Relaxed crystal structures

CuCo4Se8 (F-43m), relaxed in r2SCAN:
{"group": "F-43m", "cell": {"a": 9.88}, "sites": [["Cu", "4a", 0, 0, 0], ["Co", "16e", 0.3776, 0.3776, 0.3776], ["Se", "16e", 0.1364, 0.1364, 0.1364], ["Se", "16e", 0.6149, 0.6149, 0.6149]]}

AlZr4Se8 (F-43m), relaxed in r2SCAN:
{"group": "F-43m", "cell": {"a": 10.844}, "sites": [["Al", "4a", 0, 0, 0], ["Zr", "16e", 0.3888, 0.3888, 0.3888], ["Se", "16e", 0.1288, 0.1288, 0.1288], ["Se", "16e", 0.6315, 0.6315, 0.6315]]}

SnS2 (Fd-3m), relaxed in r2SCAN:
{"group": "Fd-3m", "origin": 2, "cell": {"a": 10.44}, "sites": [["Sn", "16d", 0.5, 0.5, 0.5], ["S", "32e", 0.2531, 0.2531, 0.2531]]}

LiSn4Se8 (F-43m), relaxed in r2SCAN:
{"group": "F-43m", "cell": {"a": 11.094}, "sites": [["Li", "4a", 0, 0, 0], ["Sn", "16e", 0.3783, 0.3783, 0.3783], ["Se", "16e", 0.1301, 0.1301, 0.1301], ["Se", "16e", 0.6248, 0.6248, 0.6248]]}

AlTi4Se8 (F-43m), relaxed in r2SCAN:
{"group": "F-43m", "cell": {"a": 10.492}, "sites": [["Al", "4a", 0, 0, 0], ["Ti", "16e", 0.3895, 0.3895, 0.3895], ["Se", "16e", 0.1326, 0.1326, 0.1326], ["Se", "16e", 0.6266, 0.6266, 0.6266]]}
